Relaxed point defects in Nb2C (P-31m)

Each is one defect in a periodic cell, named by the atoms that it adds and removes. Nearby atoms may have rearranged, and its site needn't be the most stable one. Unless it was free, the lattice is the bulk crystal's, which may come from another functional.

Cu in place of one Nb atom (C18CuNb35), relaxed in r2SCAN:
54
Lattice="0 9.4071 0 8.1468 -4.7036 0 0 0 -9.8971" pbc="T T T"
C 0.083 0.003 -9.851
C 5.405 0.003 -9.87
C 2.705 4.706 -9.881
Nb 7.254 -3.143 -8.663
Cu 1.815 0.002 -8.658
Nb 7.283 0.003 -8.659
Nb 1.815 3.067 -8.687
Nb 7.254 3.149 -8.663
Nb 4.55 4.706 -8.667
Nb 1.815 6.346 -8.687
Nb 4.49 -1.567 -8.634
Nb 4.489 1.572 -8.634
C 5.435 -3.126 -7.437
C 2.687 1.576 -7.41
C 0.017 3.133 -7.433
C 5.435 3.131 -7.437
C 0.017 6.28 -7.433
C 2.687 7.836 -7.41
Nb 6.353 -1.581 -6.185
Nb 3.581 0.003 -6.196
Nb 0.924 1.603 -6.175
Nb 6.353 1.586 -6.186
Nb 3.659 3.139 -6.167
Nb 0.881 4.706 -6.18
Nb 6.336 4.706 -6.184
Nb 3.659 6.274 -6.167
Nb 0.925 7.81 -6.174
C 5.426 0.003 -4.956
C 0.003 0.003 -4.943
C 2.72 4.706 -4.941
Nb 7.243 -3.111 -3.71
Nb 4.518 -1.59 -3.721
Nb 1.842 0.003 -3.717
Nb 7.27 0.003 -3.718
Nb 4.518 1.595 -3.721
Nb 1.801 3.115 -3.718
Nb 7.243 3.116 -3.71
Nb 4.561 4.706 -3.727
Nb 1.801 6.297 -3.718
C 5.44 -3.133 -2.475
C 2.718 -1.57 -2.483
C 2.718 1.575 -2.483
C 0.005 3.137 -2.464
C 5.44 3.138 -2.475
C 0.005 6.275 -2.464
Nb 3.637 0.003 -1.28
Nb 6.347 -1.581 -1.219
Nb 0.923 1.573 -1.224
Nb 6.347 1.587 -1.219
Nb 3.629 3.128 -1.241
Nb 0.869 4.706 -1.228
Nb 6.289 4.706 -1.234
Nb 3.63 6.285 -1.24
Nb 0.923 7.839 -1.224

Cu in place of one C atom (C17CuNb36), relaxed in r2SCAN:
54
Lattice="0 9.4071 0 8.1468 -4.7036 0 0 0 -9.8971" pbc="T T T"
C 2.716 4.704 -9.895
Nb 4.518 -1.582 -8.672
Nb 7.258 0 -8.672
Nb 4.518 1.582 -8.672
Nb 1.811 3.137 -8.654
Nb 4.524 4.704 -8.654
Nb 1.811 6.27 -8.654
Nb 7.141 -2.961 -8.597
Nb 2.012 0 -8.597
Nb 7.141 2.961 -8.597
C 2.723 1.589 -7.392
C 5.409 3.14 -7.392
C 0.015 3.152 -7.392
C 0.015 6.255 -7.392
C 5.409 6.267 -7.392
C 2.723 7.818 -7.392
Nb 6.339 -1.573 -6.157
Nb 3.615 0 -6.157
Nb 0.913 1.581 -6.178
Nb 6.339 1.573 -6.157
Nb 3.636 3.11 -6.178
Nb 0.875 4.704 -6.178
Nb 6.321 4.704 -6.178
Nb 3.636 6.297 -6.178
Nb 0.913 7.826 -6.178
C 2.716 4.704 -4.964
C 0 0 -4.949
C 5.431 0 -4.933
Nb 7.234 -3.123 -3.719
Nb 4.511 -1.594 -3.719
Nb 1.825 0 -3.719
Nb 7.272 0 -3.719
Nb 4.511 1.594 -3.719
Nb 1.807 3.131 -3.74
Nb 7.234 3.123 -3.719
Nb 4.532 4.704 -3.74
Nb 1.807 6.277 -3.74
C 5.424 -3.115 -2.505
C 2.737 -1.563 -2.505
C 8.132 -1.551 -2.505
C 2.737 1.563 -2.505
C 8.132 1.551 -2.505
C 5.424 3.115 -2.505
Nb 1.006 1.743 -1.3
Nb 6.135 4.704 -1.3
Nb 1.006 7.665 -1.3
Nb 6.335 -1.566 -1.243
Nb 3.623 0 -1.243
Nb 6.335 1.566 -1.243
Nb 3.629 3.122 -1.225
Nb 0.889 4.704 -1.225
Nb 3.629 6.285 -1.225
Cu 0 0 0
C 5.431 0 -0.002

Sb in place of one Nb atom (C18Nb35Sb), relaxed in r2SCAN:
54
Lattice="0 9.4071 0 8.1468 -4.7036 0 0 0 -9.8971" pbc="T T T"
C 5.413 0.002 -9.865
C 2.711 4.706 -9.883
Nb 7.243 -3.104 -8.691
Sb 1.705 0.003 -8.743
Nb 7.288 0.002 -8.663
Nb 1.826 3.088 -8.682
Nb 7.243 3.109 -8.691
Nb 4.561 4.706 -8.661
Nb 1.826 6.325 -8.682
Nb 4.543 -1.587 -8.603
Nb 4.542 1.592 -8.603
C 5.469 -3.14 -7.421
C 0.031 3.136 -7.428
C 5.469 3.145 -7.421
C 0.032 6.276 -7.428
C 2.81 1.648 -7.334
C 2.81 7.764 -7.334
Nb 6.391 -1.593 -6.165
Nb 3.651 0.003 -6.156
Nb 0.975 1.574 -6.206
Nb 6.391 1.597 -6.165
Nb 0.902 4.706 -6.196
Nb 6.368 4.706 -6.197
Nb 0.975 7.838 -6.206
Nb 3.704 3.149 -6.131
Nb 3.704 6.263 -6.131
C 0.019 0.003 -4.953
C 5.454 0.003 -4.939
C 2.705 4.706 -4.927
Nb 7.226 -3.112 -3.729
Nb 4.502 -1.579 -3.707
Nb 1.833 0.003 -3.713
Nb 7.271 0.003 -3.708
Nb 4.502 1.584 -3.707
Nb 1.793 3.12 -3.713
Nb 7.226 3.117 -3.729
Nb 4.546 4.706 -3.725
Nb 1.793 6.292 -3.713
C 5.411 -3.108 -2.495
C 8.134 -1.566 -2.469
C 2.7 1.568 -2.47
C 8.134 1.571 -2.469
C 5.411 3.113 -2.495
C 2.699 7.845 -2.47
Nb 6.231 4.706 -1.29
Nb 6.323 -1.566 -1.226
Nb 3.553 0.003 -1.202
Nb 0.886 1.597 -1.247
Nb 6.323 1.571 -1.226
Nb 3.619 3.122 -1.234
Nb 0.873 4.706 -1.223
Nb 3.619 6.29 -1.234
Nb 0.886 7.815 -1.247
C 7.961 4.706 -0.134

Sb in place of one C atom (C17Nb36Sb), relaxed in r2SCAN:
54
Lattice="0 9.4071 0 8.1468 -4.7036 0 0 0 -9.8971" pbc="T T T"
Nb 6.98 -3.274 -8.902
Nb 7.253 0.296 -8.902
Nb 2.061 2.978 -8.902
Nb 4.499 -1.573 -8.659
Nb 1.828 -0.021 -8.659
Nb 1.819 6.297 -8.659
Nb 4.558 1.572 -8.648
Nb 7.222 3.162 -8.648
Nb 4.513 4.673 -8.648
C 2.716 -1.568 -7.433
C 2.777 1.532 -7.423
Sb 0 3.136 -7.423
C 5.431 3.136 -7.412
C 5.37 6.236 -7.423
C 0 6.342 -7.423
Nb 3.633 -0.03 -6.198
Nb 6.328 1.594 -6.187
Nb 3.648 3.13 -6.187
Nb 6.318 4.683 -6.187
Nb 3.588 6.276 -6.198
Nb 0.925 7.865 -6.198
Nb 6.086 -1.725 -5.944
Nb 1.167 1.43 -5.944
Nb 0.894 4.999 -5.944
C 5.409 0.026 -4.9
C 2.749 4.71 -4.9
C 8.135 4.671 -4.9
Nb 4.469 1.597 -3.758
Nb 7.245 3.072 -3.758
Nb 4.58 4.738 -3.758
Nb 7.236 -3.125 -3.706
Nb 4.486 -1.567 -3.657
Nb 1.83 -0.035 -3.657
Nb 7.253 0 -3.706
Nb 1.804 3.126 -3.706
Nb 1.831 6.306 -3.657
C 5.448 -3.126 -2.474
C 2.699 1.577 -2.474
C 0 3.136 -2.474
C 5.431 3.136 -2.549
C 0 6.252 -2.474
C 2.716 -1.568 -2.399
Nb 6.316 1.603 -1.291
Nb 3.661 3.136 -1.291
Nb 6.317 4.668 -1.291
Nb 6.343 -1.578 -1.243
Nb 3.567 0.035 -1.19
Nb 0.911 1.578 -1.243
Nb 0.893 4.703 -1.243
Nb 3.678 6.301 -1.19
Nb 0.902 7.775 -1.19
C 5.398 0.006 -0.048
C 2.738 4.73 -0.048
C 0.011 9.375 -0.048

Bi in place of one Nb atom (BiC18Nb35), relaxed in r2SCAN:
54
Lattice="0 9.4071 0 8.1468 -4.7036 0 0 0 -9.8971" pbc="T T T"
C 5.405 0 -9.863
C 2.707 4.704 -9.887
Bi 1.733 0 -8.753
Nb 7.233 -3.1 -8.705
Nb 7.28 0 -8.662
Nb 1.824 3.105 -8.673
Nb 7.233 3.1 -8.705
Nb 4.559 4.704 -8.659
Nb 1.824 6.302 -8.673
Nb 4.546 -1.594 -8.597
Nb 4.546 1.594 -8.597
C 5.474 -3.145 -7.422
C 0.03 3.129 -7.428
C 5.474 3.145 -7.422
C 0.03 6.278 -7.428
C 2.824 1.694 -7.3
C 2.824 7.713 -7.3
Nb 6.393 -1.595 -6.166
Nb 3.651 0 -6.157
Nb 0.98 1.589 -6.186
Nb 6.393 1.595 -6.166
Nb 0.898 4.704 -6.197
Nb 6.386 4.704 -6.21
Nb 0.98 7.819 -6.186
Nb 3.724 3.158 -6.115
Nb 3.724 6.249 -6.115
C 0.017 0 -4.955
C 5.448 0 -4.944
C 2.697 4.704 -4.921
Nb 7.214 -3.114 -3.735
Nb 4.491 -1.58 -3.711
Nb 1.825 0 -3.716
Nb 7.26 0 -3.713
Nb 4.491 1.58 -3.711
Nb 1.783 3.119 -3.716
Nb 7.214 3.114 -3.735
Nb 4.537 4.704 -3.722
Nb 1.783 6.288 -3.716
C 5.397 -3.103 -2.5
C 8.122 -1.564 -2.477
C 2.687 1.567 -2.478
C 8.122 1.564 -2.477
C 5.397 3.103 -2.5
C 2.687 7.84 -2.478
Nb 0.863 1.595 -1.271
Nb 6.199 4.704 -1.304
Nb 0.863 7.812 -1.271
Nb 6.314 -1.569 -1.229
Nb 3.575 0 -1.231
Nb 6.314 1.569 -1.229
Nb 3.604 3.116 -1.231
Nb 0.862 4.704 -1.223
Nb 3.604 6.291 -1.231
C 7.917 4.704 -0.174

Bi in place of one C atom (BiC17Nb36), relaxed in r2SCAN:
54
Lattice="0 9.4071 0 8.1468 -4.7036 0 0 0 -9.8971" pbc="T T T"
Nb 6.948 -3.298 -8.932
Nb 7.248 0.335 -8.932
Nb 2.098 2.963 -8.932
Nb 4.497 -1.574 -8.662
Nb 1.83 -0.022 -8.662
Nb 1.82 6.3 -8.662
Nb 4.567 1.569 -8.644
Nb 7.221 3.17 -8.644
Nb 4.507 4.668 -8.644
C 2.716 -1.568 -7.436
C 2.783 1.529 -7.423
Bi 0 3.136 -7.423
C 5.431 3.136 -7.409
C 5.364 6.233 -7.423
C 0 6.349 -7.423
Nb 3.64 -0.036 -6.202
Nb 6.327 1.596 -6.183
Nb 3.65 3.13 -6.183
Nb 6.317 4.681 -6.183
Nb 3.58 6.272 -6.202
Nb 0.926 7.874 -6.202
Nb 6.049 -1.741 -5.914
Nb 1.198 1.405 -5.914
Nb 0.899 5.039 -5.914
C 5.407 0.027 -4.894
C 2.751 4.711 -4.894
C 8.135 4.669 -4.894
Nb 4.461 1.598 -3.766
Nb 7.248 3.064 -3.766
Nb 4.585 4.745 -3.766
Nb 7.237 -3.125 -3.706
Nb 7.254 -0.002 -3.706
Nb 1.803 3.126 -3.706
Nb 4.481 -1.562 -3.645
Nb 1.828 -0.041 -3.645
Nb 1.837 6.308 -3.645
C 5.431 3.136 -2.564
C 5.451 -3.124 -2.474
C 2.695 1.579 -2.474
C 0 3.136 -2.474
C 0 6.248 -2.474
C 2.716 -1.568 -2.384
Nb 6.309 1.604 -1.303
Nb 3.666 3.141 -1.303
Nb 6.319 4.662 -1.303
Nb 6.344 -1.577 -1.243
Nb 3.562 0.042 -1.183
Nb 0.91 1.579 -1.243
Nb 0.893 4.702 -1.243
Nb 3.686 6.301 -1.183
Nb 0.898 7.768 -1.183
C 5.395 0.007 -0.054
C 2.74 4.731 -0.054
C 0.012 9.373 -0.054

Cr in place of one Nb atom (C18CrNb35, net moment 1.2 μB), relaxed in r2SCAN:
54
Lattice="0 9.4071 0 8.1468 -4.7036 0 0 0 -9.8971" pbc="T T T"
C 5.416 0 -9.89
C 2.714 4.704 -9.893
C 0.081 0 -9.841
Nb 7.241 -3.13 -8.658
Nb 4.487 -1.576 -8.66
Nb 7.263 0 -8.662
Nb 4.487 1.576 -8.66
Nb 1.8 3.091 -8.683
Nb 7.241 3.13 -8.658
Nb 4.55 4.704 -8.67
Nb 1.8 6.316 -8.683
Cr 1.806 0 -8.608
C 2.672 -1.529 -7.456
C 2.672 1.529 -7.456
C 5.419 -3.127 -7.434
C 0 3.135 -7.429
C 5.419 3.127 -7.434
C 0 6.272 -7.429
Nb 6.34 -1.587 -6.185
Nb 3.575 0 -6.199
Nb 0.905 1.583 -6.19
Nb 6.34 1.587 -6.185
Nb 3.614 3.113 -6.193
Nb 0.877 4.704 -6.187
Nb 6.3 4.704 -6.179
Nb 3.614 6.294 -6.193
Nb 0.905 7.824 -6.19
C 5.423 0 -4.953
C 2.717 4.704 -4.954
C 8.138 4.704 -4.948
Nb 7.24 -3.114 -3.71
Nb 4.52 -1.588 -3.716
Nb 1.835 0 -3.716
Nb 7.27 0 -3.711
Nb 4.52 1.588 -3.716
Nb 1.801 3.114 -3.717
Nb 7.24 3.114 -3.71
Nb 4.56 4.704 -3.725
Nb 1.801 6.293 -3.717
C 5.445 -3.141 -2.472
C 2.723 -1.572 -2.477
C 2.723 1.572 -2.477
C 0.01 3.131 -2.463
C 5.445 3.141 -2.472
C 0.01 6.276 -2.463
Nb 6.356 -1.591 -1.223
Nb 3.61 0 -1.248
Nb 0.942 1.578 -1.208
Nb 6.356 1.591 -1.223
Nb 3.644 3.126 -1.242
Nb 0.88 4.704 -1.23
Nb 6.338 4.704 -1.223
Nb 3.644 6.281 -1.242
Nb 0.942 7.829 -1.208

Cr in place of one C atom (C17CrNb36), relaxed in r2SCAN:
54
Lattice="0 9.4071 0 8.1468 -4.7036 0 0 0 -9.8971" pbc="T T T"
C 2.716 4.704 -9.888
Nb 4.515 -1.586 -8.666
Nb 7.263 0 -8.666
Nb 4.515 1.586 -8.666
Nb 1.807 3.13 -8.656
Nb 4.532 4.704 -8.656
Nb 1.807 6.277 -8.656
Nb 7.153 -2.982 -8.61
Nb 1.988 0 -8.61
Nb 7.153 2.982 -8.61
C 2.724 1.596 -7.386
C 5.403 3.143 -7.386
C 0.02 3.157 -7.386
C 0.02 6.25 -7.386
C 5.403 6.264 -7.386
C 2.724 7.811 -7.386
Nb 6.343 -1.58 -6.154
Nb 3.607 0 -6.154
Nb 0.915 1.586 -6.168
Nb 6.343 1.58 -6.154
Nb 3.636 3.109 -6.17
Nb 0.875 4.704 -6.17
Nb 6.316 4.704 -6.168
Nb 3.636 6.298 -6.17
Nb 0.915 7.822 -6.168
C 2.716 4.704 -4.955
C 0 0 -4.949
C 5.431 0 -4.943
Nb 7.231 -3.118 -3.73
Nb 4.511 -1.594 -3.727
Nb 1.831 0 -3.73
Nb 7.272 0 -3.727
Nb 4.511 1.594 -3.727
Nb 1.804 3.124 -3.744
Nb 7.231 3.118 -3.73
Nb 4.54 4.704 -3.744
Nb 1.804 6.283 -3.744
C 5.423 -3.108 -2.511
C 2.744 -1.561 -2.511
C 8.127 -1.547 -2.511
C 8.127 1.547 -2.511
C 2.744 1.561 -2.511
C 5.423 3.108 -2.511
Nb 0.994 1.721 -1.287
Nb 6.159 4.704 -1.287
Nb 0.994 7.686 -1.287
Nb 6.34 -1.573 -1.241
Nb 3.614 0 -1.241
Nb 6.34 1.573 -1.241
Nb 3.631 3.117 -1.231
Nb 0.884 4.704 -1.231
Nb 3.631 6.29 -1.231
Cr 0 0 0
C 5.431 0 -0.009

Ti in place of one Nb atom (C18Nb35Ti), relaxed in r2SCAN:
54
Lattice="0 9.4071 0 8.1468 -4.7036 0 0 0 -9.8971" pbc="T T T"
C 0.024 0 -9.876
C 5.42 0 -9.892
C 2.713 4.704 -9.896
Nb 7.237 -3.12 -8.667
Nb 4.5 -1.589 -8.659
Nb 7.261 0 -8.662
Nb 4.5 1.589 -8.659
Nb 1.799 3.111 -8.666
Nb 7.237 3.12 -8.667
Nb 4.554 4.704 -8.67
Nb 1.799 6.296 -8.666
Ti 1.819 0 -8.637
C 5.431 -3.134 -7.429
C 2.7 -1.557 -7.436
C 8.146 -1.569 -7.422
C 2.7 1.557 -7.436
C 8.146 1.569 -7.422
C 5.431 3.134 -7.429
Nb 6.345 -1.589 -6.183
Nb 3.593 0 -6.195
Nb 0.924 1.591 -6.179
Nb 6.345 1.589 -6.183
Nb 3.631 3.118 -6.185
Nb 0.876 4.704 -6.18
Nb 6.319 4.704 -6.184
Nb 3.631 6.29 -6.185
Nb 0.924 7.817 -6.179
C 5.427 0 -4.951
C 2.717 4.704 -4.95
C 0.002 0 -4.947
Nb 7.233 -3.114 -3.714
Nb 4.514 -1.589 -3.72
Nb 1.834 0 -3.713
Nb 7.264 0 -3.713
Nb 4.514 1.589 -3.72
Nb 1.799 3.117 -3.713
Nb 7.233 3.114 -3.714
Nb 4.553 4.704 -3.721
Nb 1.799 6.29 -3.713
C 5.434 -3.137 -2.476
C 2.715 1.57 -2.477
C 0.002 3.131 -2.468
C 5.434 3.137 -2.476
C 0.002 6.276 -2.468
C 2.715 7.837 -2.477
Nb 3.613 0 -1.26
Nb 6.348 -1.589 -1.229
Nb 0.925 1.58 -1.218
Nb 6.348 1.589 -1.229
Nb 3.635 3.118 -1.236
Nb 0.879 4.704 -1.232
Nb 6.316 4.704 -1.233
Nb 3.635 6.289 -1.236
Nb 0.925 7.827 -1.218

Ti in place of one C atom (C17Nb36Ti), relaxed in r2SCAN:
54
Lattice="0 9.4071 0 8.1468 -4.7036 0 0 0 -9.8971" pbc="T T T"
C 2.72 4.706 -9.88
Ti 0.006 0.003 -8.8
Nb 7.028 -2.757 -8.733
Nb 4.529 -1.569 -8.694
Nb 2.251 0.002 -8.733
Nb 7.249 0.003 -8.694
Nb 4.529 1.574 -8.694
Nb 7.028 2.762 -8.733
Nb 1.807 3.124 -8.662
Nb 4.547 4.706 -8.662
Nb 1.807 6.288 -8.662
C 2.755 1.608 -7.39
C 5.386 3.127 -7.39
C 0.02 3.187 -7.391
C 0.02 6.225 -7.391
C 5.386 6.285 -7.39
C 2.755 7.804 -7.39
Nb 0.903 1.559 -6.277
Nb 6.354 4.706 -6.277
Nb 0.903 7.853 -6.277
Nb 3.637 3.118 -6.173
Nb 0.887 4.706 -6.174
Nb 3.637 6.294 -6.173
Nb 6.35 -1.582 -6.138
Nb 3.607 0.003 -6.138
Nb 6.35 1.587 -6.138
C 0.005 0.003 -4.981
C 5.436 0.003 -4.941
C 2.72 4.706 -4.933
Nb 7.238 -3.119 -3.76
Nb 1.831 0.003 -3.76
Nb 7.238 3.125 -3.76
Nb 4.517 -1.59 -3.73
Nb 7.275 0.003 -3.73
Nb 4.516 1.595 -3.73
Nb 1.803 3.118 -3.719
Nb 4.554 4.706 -3.719
Nb 1.803 6.294 -3.719
C 2.708 1.574 -2.5
C 0.014 3.129 -2.5
C 5.439 3.151 -2.5
C 0.014 6.283 -2.5
C 5.439 6.261 -2.5
C 2.708 7.839 -2.5
Nb 6.333 -1.552 -1.335
Nb 3.641 0.003 -1.335
Nb 0.928 1.603 -1.252
Nb 6.333 1.557 -1.335
Nb 6.304 4.706 -1.252
Nb 0.928 7.81 -1.252
Nb 3.635 3.122 -1.239
Nb 0.891 4.706 -1.239
Nb 3.635 6.29 -1.239
C 5.436 0.003 -0.07
